Relaxed surfaces of H7Ca2FBa2Sr2Cl4 (Pmm2)

Miller indices refer to the conventional cell with roughly a = 4.1 Å, b = 4.1 Å, c = 20.0 Å. A slab's termination, or an adsorbate's site, needn't be the most stable one. Unless it was free, the lattice is the bulk crystal's, which may come from another functional.

A (001) slab (2 Ba, 2 Ca, 4 Cl, 1 F, 7 H and 2 Sr atoms), relaxed in r2SCAN with the first 8 atoms held:
18
Lattice="4.1088 0 0 0 4.1144 0 0 0 33.7157" pbc="T T F"
H 0 0 13.011
H 2.054 2.057 12.963
Ca 0 2.057 14.299
H 0 0 15.643
H 2.054 2.057 15.627
Ba 2.054 0 17.252
Cl 0 2.057 18.429
Cl 2.054 0 20.575
Cl 2.054 0 7.83
Sr 0 2.057 8.958
F 0 0 10.376
H 2.054 2.057 10.355
Ca 2.054 0 11.636
Sr 0 2.057 21.601
H 0 0 23.029
H 2.054 2.057 23.03
Ba 2.054 0 24.633
Cl 0 2.057 25.84

A (001) slab (2 Ba, 2 Ca, 4 Cl, 1 F, 7 H and 2 Sr atoms), relaxed in r2SCAN with the first 8 atoms held:
18
Lattice="4.1088 0 0 0 4.1144 0 0 0 33.6959" pbc="T T F"
Cl 0 2.057 13.141
Cl 2.054 0 15.267
Sr 0 2.057 16.311
F 0 0 17.741
H 2.054 2.057 17.723
Ca 2.054 0 18.993
H 2.054 2.057 20.329
H 0 0 20.378
Cl 2.054 0 7.84
Sr 0 2.057 8.934
H 0 0 10.361
H 2.054 2.057 10.362
Ba 2.054 0 11.962
Ca 0 2.057 21.677
H 0 0 23.004
H 2.054 2.057 22.987
Ba 2.054 0 24.619
Cl 0 2.057 25.815
